Relaxed structures from a DFT study of these cases:
- (1-ethyl-1,4-cyclohexadiene)(ethylbenzene)ruthenium adsorbed on a full inhibitor layer of butanal (bound by butanal → C4H8O*; 0.9 per nm²) on amorphous Si3N4 with 4.3 NH2 and 4.3 NH per nm²
- the reaction Ru(PhEt)(Et-chd) → Ru(PhEt)* + Et-chd (Ru(PhEt)(Et-chd) = (1-ethyl-1,4-cyclohexadiene)(ethylbenzene)ruthenium) at a full inhibitor layer of butanal (bound by butanal → C4H8O*; 0.9 per nm²) on amorphous Si3N4 with 4.3 NH2 and 4.3 NH per nm²
- the reaction N-H* + Ru(PhEt)(Et-chd) → N-Ru(Et-chd)(PhEt·H)* (Ru(PhEt)(Et-chd) = (1-ethyl-1,4-cyclohexadiene)(ethylbenzene)ruthenium) at a full inhibitor layer of butanal (bound by butanal → C4H8O*; 0.9 per nm²) on amorphous Si3N4 with 4.3 NH2 and 4.3 NH per nm²
- the reaction [C4H8O]* + Ru(PhEt)(Et-chd) → [C4H8O]Ru(PhEt)* + Et-chd (Ru(PhEt)(Et-chd) = (1-ethyl-1,4-cyclohexadiene)(ethylbenzene)ruthenium) at a full inhibitor layer of butanal (bound by butanal → C4H8O*; 0.9 per nm²) on amorphous Si3N4 with 4.3 NH2 and 4.3 NH per nm²

They can include metastable forms and reference structures, such as a clean host or a free molecule. Learned potentials proposed many of the starting structures, and made any amorphous part.

A slab (C20H58N46ORuSi31), relaxed in r2SCAN+rVV10 with the first 39 atoms held:
157
Lattice="10.7284 0 0 0.5929 10.8538 0 0 0 27.5" pbc="T T F"
H 2.188 4.547 6
H 5.754 2.33 6.18
H 10.494 4.261 6.169
H 3.997 7.335 6.398
H 6.981 8.052 6.417
H 3.483 2.948 6.589
H 6.258 10.457 6.727
H 5.228 4.859 6.786
Si 1.007 4.577 6.898
H 1.956 8.568 7.009
H 10.335 1.802 7.178
N 3.734 6.919 7.282
Si 5.192 1.868 7.478
N 3.711 2.662 7.536
N 8.811 6.255 7.483
H 2.967 10.382 7.474
N 5.474 0.144 7.553
H 8.732 0.884 7.605
H 11.187 8.916 7.608
N 0.959 6.191 7.706
Si 7.428 7.49 7.714
N 8.138 0.096 7.828
Si 4.791 5.75 7.882
Si 2.231 7.385 7.867
N 10.335 8.554 8.019
N 1.193 3.546 8.275
Si 10.277 6.88 8.401
N 3.258 10.443 8.433
Si 10.619 2.415 8.501
N 6.178 6.616 8.522
Si 6.697 0.455 8.707
N 6.376 2.136 8.839
Si 2.889 3.427 8.774
Si 9.291 9.658 8.783
Si 8.696 4.95 8.914
N 7.897 8.588 8.904
N 9.094 3.269 8.985
N 3.942 4.813 9.137
N 2.371 7.853 9.543
Si 2.246 0.798 9.616
N 0.536 1.128 9.596
Si 3.467 9.263 9.633
Si 7.498 3.029 9.834
N 9.8 5.986 9.796
N 7.273 4.741 9.887
N 3.072 2.265 10.004
N 4.976 8.664 9.957
Si 6.626 8.936 10.006
Si 6.391 6.182 10.205
N 7.125 10.542 10.313
N 9.722 10.491 10.32
Si 3.889 5.095 10.817
N 3.362 10.55 10.82
Si 10.56 0.242 11.002
Si 1.972 7.096 11.125
N 6.885 7.615 11.122
N 4.98 6.271 11.213
N 2.276 5.365 11.281
N 7.805 2.458 11.45
Si 10.036 5.777 11.46
Si 8.44 10.325 11.455
Si 3.661 2.465 11.624
N 4.64 3.808 11.594
Si 4.789 7.948 11.575
N 10.523 4.147 11.824
N 0.4 7.076 11.842
N 0.893 9.705 12.032
N 3.095 8.018 12.075
N 4.771 1.275 12.182
N 8.88 8.81 12.15
Si 4.389 10.735 12.242
N 10.511 1.415 12.286
Si 9.444 2.806 12.27
Si 1.449 4.294 12.413
Si 6.483 1.744 12.517
H 5.074 4.066 12.471
N 8.678 6.036 12.469
Si 7.857 7.515 12.515
Si 10.495 8.524 12.55
N 2.252 2.754 12.614
N 5.244 9.304 12.588
N 7.422 0.357 12.861
Si 2.322 9.339 12.949
Si 1.301 1.438 13.25
H 8.542 5.346 13.201
N 2.408 0.063 13.312
H 5.852 9.195 13.394
H 7.867 10.623 13.67
N 6.23 2.746 13.872
N 9.003 3.262 13.889
N 1.471 4.998 14
N 7.089 7.743 14.04
H 6.822 3.514 14.141
H 0.785 5.719 14.191
O 10.337 8.425 14.214
H 5.344 2.71 14.345
H 8.52 2.561 14.439
H 9.819 3.572 14.408
H 6.381 7.093 14.36
H 2.025 7.555 14.411
N 1.931 8.564 14.446
H 1.464 4.312 14.746
H 3.489 6.575 14.823
H 7.771 7.866 14.78
N 0.788 1.799 14.859
H 4.353 4.317 14.992
C 0.677 8.916 15.035
H 0.616 10.014 15.048
H 10.574 1.527 15.1
C 4.309 6.399 15.5
H 1.418 1.495 15.589
C 4.831 5.086 15.585
H 9.445 10.615 16.068
C 4.802 7.401 16.346
H 4.374 8.396 16.317
H 3.036 2.811 16.421
H 6.383 3.798 16.427
C 5.96 4.796 16.409
H 0.639 7.295 16.413
C 0.504 8.384 16.441
H 9.163 5.981 16.462
H 9.089 8.221 16.54
H 8.833 4.265 16.67
H 1.654 4.795 17.045
H 1.325 8.787 17.045
C 9.89 8.74 17.074
C 9.596 10.238 17.083
C 8.97 5.205 17.207
C 6.522 5.814 17.207
C 5.885 7.088 17.224
H 2.427 0.583 17.448
H 4.308 2.217 17.482
C 3.28 2.596 17.468
H 10.419 10.8 17.534
Ru 4.283 5.614 17.641
H 8.69 10.458 17.651
H 9.857 5.109 17.837
C 2.275 4.896 17.933
H 6.264 7.848 17.898
C 2.338 1.517 18.011
H 1.299 1.854 17.964
C 7.737 5.537 18.052
H 9.873 8.356 18.099
C 3.193 3.865 18.269
H 1.337 6.717 18.597
H 7.526 4.7 18.725
H 7.937 6.406 18.683
C 1.898 5.882 19.017
H 2.564 1.295 19.056
C 3.29 6.327 19.414
C 3.701 3.879 19.702
H 3.472 7.356 19.707
H 4.529 3.172 19.807
C 4.209 5.303 19.761
H 1.296 5.455 19.84
H 5.107 5.537 20.325
H 2.946 3.621 20.465

A slab (C20H58N46ORuSi31), relaxed in r2SCAN+rVV10 with the first 39 atoms held:
157
Lattice="10.7284 0 0 0.5929 10.8538 0 0 0 27.5" pbc="T T F"
H 2.188 4.547 6
H 5.754 2.33 6.18
H 10.494 4.261 6.169
H 3.997 7.335 6.398
H 6.981 8.052 6.417
H 3.483 2.948 6.589
H 6.258 10.457 6.727
H 5.228 4.859 6.786
Si 1.007 4.577 6.898
H 1.956 8.568 7.009
H 10.335 1.802 7.178
N 3.734 6.919 7.282
Si 5.192 1.868 7.478
N 3.711 2.662 7.536
N 8.811 6.255 7.483
H 2.967 10.382 7.474
N 5.474 0.144 7.553
H 8.732 0.884 7.605
H 11.187 8.916 7.608
N 0.959 6.191 7.706
Si 7.428 7.49 7.714
N 8.138 0.096 7.828
Si 4.791 5.75 7.882
Si 2.231 7.385 7.867
N 10.335 8.554 8.019
N 1.193 3.546 8.275
Si 10.277 6.88 8.401
N 3.258 10.443 8.433
Si 10.619 2.415 8.501
N 6.178 6.616 8.522
Si 6.697 0.455 8.707
N 6.376 2.136 8.839
Si 2.889 3.427 8.774
Si 9.291 9.658 8.783
Si 8.696 4.95 8.914
N 7.897 8.588 8.904
N 9.094 3.269 8.985
N 3.942 4.813 9.137
N 2.371 7.853 9.543
Si 2.236 0.798 9.613
N 0.523 1.112 9.589
Si 3.468 9.264 9.63
Si 7.502 3.029 9.831
N 9.794 5.988 9.79
N 7.273 4.74 9.885
N 3.06 2.264 10.005
N 4.981 8.671 9.964
Si 6.635 8.933 10.015
Si 6.398 6.184 10.203
N 9.724 10.446 10.346
N 7.132 10.54 10.322
Si 3.892 5.101 10.822
N 3.352 10.55 10.817
Si 10.56 0.223 11.014
Si 1.962 7.1 11.124
N 6.926 7.604 11.105
N 4.986 6.281 11.214
N 2.28 5.372 11.3
N 7.818 2.46 11.443
Si 10.026 5.782 11.448
Si 8.433 10.327 11.487
Si 3.65 2.475 11.628
N 4.63 3.812 11.591
Si 4.77 7.953 11.573
N 10.512 4.153 11.796
N 11.109 7.09 11.81
N 3.087 8.021 12.078
N 0.878 9.703 12.098
N 4.768 1.288 12.187
Si 4.393 10.739 12.225
N 10.526 1.417 12.269
Si 9.46 2.798 12.259
N 8.853 8.834 12.268
Si 1.421 4.283 12.404
Si 6.481 1.784 12.515
H 5.103 4.021 12.468
N 8.681 6.036 12.475
Si 7.837 7.504 12.535
N 2.237 2.758 12.617
Si 10.486 8.503 12.595
N 5.265 9.31 12.566
N 7.413 0.393 12.88
Si 2.324 9.336 12.977
H 8.542 5.348 13.206
N 2.428 0.055 13.311
Si 1.305 1.417 13.258
H 5.751 9.153 13.443
H 7.839 10.648 13.677
N 6.239 2.913 13.777
N 9.091 3.232 13.909
N 1.223 4.899 14.016
N 6.988 7.621 14.04
H 7.062 3.392 14.124
H 0.757 5.796 14.107
O 10.409 8.27 14.246
H 9.858 3.771 14.306
H 6.354 6.871 14.293
H 8.873 2.455 14.522
H 5.59 2.678 14.52
H 2.246 7.558 14.463
N 2.005 8.543 14.483
H 2.017 4.857 14.642
H 4.947 0.397 14.765
H 7.619 7.787 14.817
N 0.822 1.523 14.903
H 4.757 4.59 15.088
C 0.73 8.756 15.101
H 0.341 2.348 15.227
H 0.589 9.84 15.222
H 1.587 1.316 15.53
H 2.782 3.156 15.571
C 5.076 0.398 15.84
H 7.154 0.997 15.807
C 4.43 4.608 16.129
H 3.615 10.685 16.217
H 0.785 6.995 16.31
C 6.308 0.725 16.428
C 3.391 3.532 16.386
H 4.093 5.637 16.355
C 0.612 8.071 16.448
C 3.968 0.095 16.677
H 6.56 4.176 16.781
H 10.31 8.181 16.802
H 0.453 4.088 16.968
C 5.512 4.089 17.054
H 2.608 8.505 17.104
Ru 4.72 2.101 17.302
H 1.475 1.837 17.466
C 1.587 8.631 17.476
H 1.425 9.713 17.568
C 2.997 3.328 17.737
C 6.412 0.804 17.838
C 0.525 3.702 17.989
C 4.116 0.05 18.085
C 1.679 2.701 18.104
H 7.345 1.129 18.286
H 10.297 3.243 18.252
C 5.127 3.895 18.406
C 5.327 0.432 18.695
C 3.692 4.224 18.75
H 0.678 4.557 18.651
H 3.433 5.295 18.678
H 3.85 10.646 18.693
H 1.619 6.892 18.765
C 1.442 7.967 18.839
H 1.733 2.317 19.129
H 5.875 3.825 19.19
H 11.166 8.109 19.244
H 2.155 8.369 19.562
H 3.45 3.898 19.764
C 5.526 0.427 20.187
H 6.3 1.162 20.425
H 6.527 10.306 20.481
H 3.825 1.664 20.68
H 4.117 10.791 20.898
C 4.274 0.722 21.003
H 4.517 0.8 22.063

A slab (C20H58N46ORuSi31), relaxed in r2SCAN+rVV10 with the first 39 atoms held:
157
Lattice="10.7284 0 0 0.5929 10.8538 0 0 0 27.5" pbc="T T F"
H 2.188 4.547 6
H 5.754 2.33 6.18
H 10.494 4.261 6.169
H 3.997 7.335 6.398
H 6.981 8.052 6.417
H 3.483 2.948 6.589
H 6.258 10.457 6.727
H 5.228 4.859 6.786
Si 1.007 4.577 6.898
H 1.956 8.568 7.009
H 10.335 1.802 7.178
N 3.734 6.919 7.282
Si 5.192 1.868 7.478
N 3.711 2.662 7.536
N 8.811 6.255 7.483
H 2.967 10.382 7.474
N 5.474 0.144 7.553
H 8.732 0.884 7.605
H 11.187 8.916 7.608
N 0.959 6.191 7.706
Si 7.428 7.49 7.714
N 8.138 0.096 7.828
Si 4.791 5.75 7.882
Si 2.231 7.385 7.867
N 10.335 8.554 8.019
N 1.193 3.546 8.275
Si 10.277 6.88 8.401
N 3.258 10.443 8.433
Si 10.619 2.415 8.501
N 6.178 6.616 8.522
Si 6.697 0.455 8.707
N 6.376 2.136 8.839
Si 2.889 3.427 8.774
Si 9.291 9.658 8.783
Si 8.696 4.95 8.914
N 7.897 8.588 8.904
N 9.094 3.269 8.985
N 3.942 4.813 9.137
N 2.371 7.853 9.543
Si 2.235 0.798 9.613
N 0.522 1.111 9.589
Si 3.468 9.265 9.631
Si 7.504 3.028 9.828
N 9.793 5.987 9.788
N 7.273 4.738 9.886
N 3.058 2.264 10.006
N 4.98 8.672 9.969
Si 6.636 8.932 10.017
Si 6.399 6.183 10.204
N 9.727 10.441 10.348
N 7.134 10.54 10.323
Si 3.892 5.101 10.822
N 3.35 10.55 10.819
Si 10.563 0.219 11.017
Si 1.963 7.1 11.124
N 6.929 7.602 11.105
N 4.986 6.281 11.215
N 2.281 5.372 11.301
N 7.825 2.452 11.435
Si 10.026 5.779 11.444
Si 8.434 10.326 11.489
Si 3.65 2.475 11.627
N 4.63 3.81 11.586
Si 4.767 7.953 11.577
N 10.513 4.149 11.788
N 11.107 7.088 11.8
N 3.084 8.02 12.085
N 0.876 9.701 12.109
N 4.768 1.288 12.189
Si 4.392 10.739 12.229
N 10.531 1.414 12.27
Si 9.464 2.794 12.254
N 8.85 8.833 12.274
Si 1.42 4.283 12.401
Si 6.483 1.783 12.506
H 5.122 4.012 12.454
N 8.683 6.035 12.476
Si 7.836 7.501 12.537
N 2.238 2.759 12.618
Si 10.484 8.496 12.591
N 5.265 9.31 12.569
N 7.413 0.394 12.882
Si 2.322 9.333 12.991
H 8.545 5.346 13.206
N 2.429 0.054 13.317
Si 1.308 1.417 13.262
H 5.744 9.152 13.45
N 6.254 2.937 13.743
H 7.83 10.648 13.677
N 9.099 3.231 13.905
N 1.21 4.903 14.011
N 6.981 7.61 14.041
H 7.088 3.408 14.078
H 0.742 5.8 14.095
O 10.413 8.236 14.237
H 9.868 3.773 14.295
H 6.341 6.863 14.282
H 8.896 2.45 14.519
H 5.61 2.728 14.497
H 2.248 7.565 14.49
N 2.001 8.549 14.503
H 2.002 4.866 14.64
H 4.744 4.665 14.823
H 7.61 7.762 14.822
H 4.969 0.425 14.932
N 0.828 1.527 14.909
C 0.712 8.751 15.099
H 0.379 2.368 15.241
H 0.554 9.834 15.204
H 1.582 1.279 15.535
H 2.852 3.179 15.474
H 7.221 1.216 15.716
C 4.43 4.76 15.863
C 5.181 0.553 15.988
H 4.045 5.788 16.002
C 3.454 3.661 16.239
H 0.811 7.017 16.35
C 6.439 0.99 16.43
H 6.587 4.482 16.515
C 0.572 8.084 16.454
H 3.771 10.838 16.581
H 0.519 4.205 16.783
C 5.547 4.384 16.816
H 10.248 8.143 16.751
C 4.149 0.317 16.936
H 2.5 8.624 17.232
Ru 4.848 2.391 17.271
H 1.598 2.034 17.465
C 1.449 8.725 17.52
H 1.239 9.802 17.544
C 3.081 3.574 17.61
C 6.641 1.234 17.812
C 0.601 3.91 17.833
C 1.779 2.951 18.033
H 10.386 3.452 18.138
H 7.586 1.642 18.152
C 5.193 4.306 18.186
C 4.389 0.41 18.339
H 0.733 4.823 18.419
H 3.431 5.638 18.36
C 3.745 4.591 18.524
H 2.341 0.222 18.843
C 5.637 0.898 18.765
H 1.467 7.06 18.909
C 1.218 8.124 18.9
H 5.953 4.347 18.958
H 1.836 2.656 19.086
H 10.9 8.221 19.199
C 3.902 10.852 19.3
H 3.936 9.759 19.387
H 3.537 4.346 19.569
H 1.829 8.612 19.662
H 5.834 1.049 19.818
H 3.45 1.712 20.617
C 3.389 0.623 20.685
H 4.26 0.272 21.241
H 2.505 0.367 21.27

A slab (C4H36N46OSi31), relaxed in r2SCAN+rVV10 with the first 39 atoms held:
118
Lattice="10.7284 0 0 0.5929 10.8538 0 0 0 27.5" pbc="T T F"
H 2.188 4.547 6
H 5.754 2.33 6.18
H 10.494 4.261 6.169
H 3.997 7.335 6.398
H 6.981 8.052 6.417
H 3.483 2.948 6.589
H 6.258 10.457 6.727
H 5.228 4.859 6.786
Si 1.007 4.577 6.898
H 1.956 8.568 7.009
H 10.335 1.802 7.178
N 3.734 6.919 7.282
Si 5.192 1.868 7.478
N 3.711 2.662 7.536
N 8.811 6.255 7.483
H 2.967 10.382 7.474
N 5.474 0.144 7.553
H 8.732 0.884 7.605
H 11.187 8.916 7.608
N 0.959 6.191 7.706
Si 7.428 7.49 7.714
N 8.138 0.096 7.828
Si 4.791 5.75 7.882
Si 2.231 7.385 7.867
N 10.335 8.554 8.019
N 1.193 3.546 8.275
Si 10.277 6.88 8.401
N 3.258 10.443 8.433
Si 10.619 2.415 8.501
N 6.178 6.616 8.522
Si 6.697 0.455 8.707
N 6.376 2.136 8.839
Si 2.889 3.427 8.774
Si 9.291 9.658 8.783
Si 8.696 4.95 8.914
N 7.897 8.588 8.904
N 9.094 3.269 8.985
N 3.942 4.813 9.137
N 2.371 7.853 9.543
Si 2.24 0.798 9.615
N 0.527 1.118 9.595
Si 3.468 9.266 9.633
Si 7.501 3.028 9.835
N 9.796 5.986 9.79
N 7.273 4.74 9.887
N 3.068 2.262 10
N 4.98 8.669 9.962
Si 6.633 8.936 10.013
Si 6.395 6.182 10.203
N 7.133 10.542 10.32
N 9.727 10.456 10.343
Si 3.893 5.097 10.82
N 3.357 10.552 10.821
Si 10.566 0.224 11.018
Si 1.966 7.097 11.125
N 6.912 7.607 11.109
N 4.984 6.277 11.214
N 2.282 5.366 11.3
N 7.814 2.46 11.449
Si 10.03 5.776 11.448
Si 8.437 10.33 11.482
Si 3.659 2.469 11.619
N 4.639 3.808 11.586
Si 4.777 7.952 11.572
N 10.512 4.147 11.801
N 0.386 7.082 11.811
N 3.091 8.019 12.08
N 0.881 9.698 12.089
N 4.77 1.285 12.191
N 8.858 8.827 12.24
Si 4.394 10.737 12.239
N 10.532 1.41 12.284
Si 9.46 2.789 12.268
Si 1.425 4.271 12.396
Si 6.481 1.773 12.525
H 5.104 4.027 12.462
N 8.683 6.036 12.472
Si 7.842 7.505 12.527
N 2.245 2.751 12.602
Si 10.487 8.5 12.583
N 5.264 9.307 12.571
N 7.422 0.389 12.879
Si 2.321 9.329 12.982
H 8.525 5.341 13.192
N 2.424 0.048 13.318
Si 1.318 1.419 13.27
H 5.771 9.166 13.438
H 7.872 10.655 13.689
N 6.224 2.885 13.805
N 9.078 3.217 13.915
N 1.244 4.869 14.02
N 7.007 7.629 14.042
H 0.787 5.768 14.126
H 7.03 3.347 14.205
O 10.386 8.275 14.232
H 9.835 3.768 14.314
H 6.35 6.895 14.278
H 8.886 2.429 14.523
H 5.492 2.684 14.469
H 2.213 7.544 14.454
N 1.982 8.531 14.48
H 2.055 4.819 14.621
H 7.664 7.732 14.808
N 0.87 1.576 14.922
C 0.706 8.752 15.094
H 0.427 2.431 15.225
H 0.57 9.835 15.211
H 1.633 1.351 15.546
H 0.75 6.978 16.26
C 0.561 8.045 16.429
H 10.244 8.132 16.744
H 1.292 10.712 17.104
H 2.517 8.53 17.172
C 1.48 8.584 17.52
C 1.147 10.015 17.93
H 10.83 10.095 18.243
H 1.407 7.93 18.394
H 1.77 10.345 18.763

A slab (C12H46N46ORuSi31), relaxed in r2SCAN+rVV10 with the first 39 atoms held:
137
Lattice="10.7284 0 0 0.5929 10.8538 0 0 0 27.5" pbc="T T F"
H 2.188 4.547 6
H 5.754 2.33 6.18
H 10.494 4.261 6.169
H 3.997 7.335 6.398
H 6.981 8.052 6.417
H 3.483 2.948 6.589
H 6.258 10.457 6.727
H 5.228 4.859 6.786
Si 1.007 4.577 6.898
H 1.956 8.568 7.009
H 10.335 1.802 7.178
N 3.734 6.919 7.282
Si 5.192 1.868 7.478
N 3.711 2.662 7.536
N 8.811 6.255 7.483
H 2.967 10.382 7.474
N 5.474 0.144 7.553
H 8.732 0.884 7.605
H 11.187 8.916 7.608
N 0.959 6.191 7.706
Si 7.428 7.49 7.714
N 8.138 0.096 7.828
Si 4.791 5.75 7.882
Si 2.231 7.385 7.867
N 10.335 8.554 8.019
N 1.193 3.546 8.275
Si 10.277 6.88 8.401
N 3.258 10.443 8.433
Si 10.619 2.415 8.501
N 6.178 6.616 8.522
Si 6.697 0.455 8.707
N 6.376 2.136 8.839
Si 2.889 3.427 8.774
Si 9.291 9.658 8.783
Si 8.696 4.95 8.914
N 7.897 8.588 8.904
N 9.094 3.269 8.985
N 3.942 4.813 9.137
N 2.371 7.853 9.543
Si 2.239 0.795 9.614
N 0.529 1.124 9.599
Si 3.467 9.264 9.635
Si 7.502 3.035 9.833
N 9.796 5.981 9.799
N 7.269 4.743 9.875
N 3.076 2.258 9.989
N 4.978 8.663 9.962
Si 6.629 8.937 10.012
Si 6.397 6.185 10.205
N 7.13 10.543 10.32
N 9.722 10.464 10.338
Si 3.888 5.103 10.811
N 3.354 10.552 10.822
Si 10.564 0.219 11.016
Si 1.959 7.095 11.123
N 6.913 7.609 11.113
N 4.985 6.273 11.218
N 2.275 5.361 11.287
N 7.81 2.503 11.463
Si 10.017 5.771 11.463
Si 8.431 10.306 11.483
Si 3.661 2.467 11.6
N 4.647 3.81 11.579
Si 4.778 7.95 11.579
N 0.386 7.065 11.835
N 10.495 4.148 11.867
N 3.09 8.01 12.071
N 0.888 9.686 12.065
N 4.761 1.283 12.172
N 8.876 8.813 12.218
Si 4.387 10.733 12.244
N 10.54 1.397 12.296
Si 9.448 2.763 12.303
Si 1.43 4.281 12.405
Si 6.476 1.755 12.493
H 5.028 4.106 12.465
N 8.638 6.014 12.466
Si 7.841 7.517 12.536
N 2.255 2.76 12.576
Si 10.495 8.5 12.586
N 5.244 9.303 12.579
N 7.333 0.333 12.842
Si 2.321 9.319 12.969
N 2.407 0.042 13.322
Si 1.348 1.44 13.265
H 8.662 5.519 13.348
H 5.822 9.191 13.406
H 7.628 0.115 13.788
N 6.237 2.837 13.846
H 6.649 3.768 13.859
N 9.124 2.948 14.034
N 1.334 4.871 14.035
N 7.044 7.668 14.054
H 5.292 2.874 14.204
H 0.803 5.72 14.191
O 10.37 8.333 14.238
H 9.296 3.896 14.349
H 6.534 6.874 14.423
H 2.22 7.524 14.438
H 9.855 2.387 14.497
N 1.975 8.507 14.452
H 2.196 4.912 14.564
H 7.664 8.014 14.779
N 0.934 1.807 14.899
C 0.721 8.742 15.097
H 1.049 2.778 15.168
H 0.613 9.826 15.248
Ru 7.567 2.336 15.513
H 1.357 1.202 15.589
H 8.396 9.978 15.945
H 5.511 0.217 16.056
H 0.49 6.94 16.202
C 7.659 0.12 16.354
C 0.573 8.012 16.42
H 9.766 0.599 16.51
C 6.388 0.726 16.451
H 9.998 4.51 16.479
C 8.755 0.94 16.715
H 2.328 10.253 16.82
H 10.346 8.312 16.862
H 2.637 7.823 17.001
C 6.203 1.972 17.135
H 5.201 2.373 17.243
C 8.62 2.191 17.408
C 1.716 8.259 17.4
H 10.731 2.367 17.542
C 9.959 4.375 17.563
C 7.311 2.684 17.662
C 1.958 9.733 17.707
C 9.851 2.896 17.92
H 9.099 4.94 17.924
H 10.859 4.816 17.999
H 1.041 10.225 18.042
H 7.159 3.597 18.226
H 1.493 7.723 18.327
H 2.709 9.853 18.489
H 9.883 2.788 19.012

A slab (C4H36N46OSi31), relaxed in r2SCAN+rVV10 with the first 39 atoms held:
118
Lattice="10.7284 0 0 0.5929 10.8538 0 0 0 27.5" pbc="T T F"
H 2.188 4.547 6
H 5.754 2.33 6.18
H 10.494 4.261 6.169
H 3.997 7.335 6.398
H 6.981 8.052 6.417
H 3.483 2.948 6.589
H 6.258 10.457 6.727
H 5.228 4.859 6.786
Si 1.007 4.577 6.898
H 1.956 8.568 7.009
H 10.335 1.802 7.178
N 3.734 6.919 7.282
Si 5.192 1.868 7.478
N 3.711 2.662 7.536
N 8.811 6.255 7.483
H 2.967 10.382 7.474
N 5.474 0.144 7.553
H 8.732 0.884 7.605
H 11.187 8.916 7.608
N 0.959 6.191 7.706
Si 7.428 7.49 7.714
N 8.138 0.096 7.828
Si 4.791 5.75 7.882
Si 2.231 7.385 7.867
N 10.335 8.554 8.019
N 1.193 3.546 8.275
Si 10.277 6.88 8.401
N 3.258 10.443 8.433
Si 10.619 2.415 8.501
N 6.178 6.616 8.522
Si 6.697 0.455 8.707
N 6.376 2.136 8.839
Si 2.889 3.427 8.774
Si 9.291 9.658 8.783
Si 8.696 4.95 8.914
N 7.897 8.588 8.904
N 9.094 3.269 8.985
N 3.942 4.813 9.137
N 2.371 7.853 9.543
Si 2.234 0.8 9.609
N 0.524 1.124 9.594
Si 3.459 9.267 9.639
Si 7.497 3.031 9.841
N 9.795 5.991 9.792
N 7.276 4.748 9.896
N 3.067 2.262 9.998
N 4.974 8.68 9.951
Si 6.62 8.945 9.988
Si 6.381 6.187 10.205
N 7.134 10.542 10.318
N 9.734 10.457 10.33
Si 3.894 5.086 10.821
N 3.327 10.556 10.822
Si 10.569 0.221 11.015
Si 1.995 7.103 11.136
N 6.844 7.646 11.142
N 4.969 6.275 11.194
N 2.29 5.365 11.31
N 7.802 2.455 11.455
Si 10.041 5.781 11.452
Si 8.448 10.291 11.46
Si 3.654 2.462 11.619
N 4.643 3.796 11.592
Si 4.831 7.954 11.583
N 10.511 4.144 11.794
N 0.411 7.072 11.822
N 3.124 8.043 12.084
N 0.874 9.689 12.082
N 4.754 1.263 12.183
N 8.865 8.779 12.177
Si 4.349 10.732 12.248
N 10.515 1.404 12.287
Si 9.455 2.791 12.265
Si 1.423 4.269 12.397
Si 6.466 1.743 12.522
H 5.091 4.034 12.472
N 8.707 6.048 12.491
Si 7.821 7.485 12.544
N 2.237 2.744 12.6
Si 10.485 8.485 12.572
N 5.235 9.311 12.652
N 7.342 0.302 12.845
H 6.192 9.586 12.843
Si 2.305 9.319 12.989
H 8.424 5.28 13.089
N 2.392 0.042 13.327
Si 1.302 1.42 13.278
N 6.233 2.804 13.833
H 8.11 10.758 13.755
N 9.068 3.235 13.904
N 1.237 4.858 14.024
N 6.926 7.408 13.995
H 0.766 5.75 14.131
H 6.999 3.349 14.202
H 6.166 8.033 14.215
O 10.358 8.299 14.222
H 9.818 3.796 14.299
H 8.873 2.464 14.532
H 5.467 2.658 14.47
H 2.172 7.541 14.484
N 1.951 8.531 14.482
H 2.054 4.826 14.618
H 7.445 7.145 14.82
N 0.847 1.595 14.926
C 0.672 8.795 15.076
H 0.557 9.886 15.149
H 0.486 2.487 15.23
H 1.57 1.285 15.561
H 0.705 7.103 16.38
C 0.509 8.181 16.451
H 10.19 8.292 16.748
H 2.461 8.7 17.175
C 1.42 8.826 17.486
H 1.233 9.906 17.491
H 1.416 7.189 18.911
C 1.213 8.263 18.885
H 10.912 8.41 19.218
H 1.871 8.744 19.611
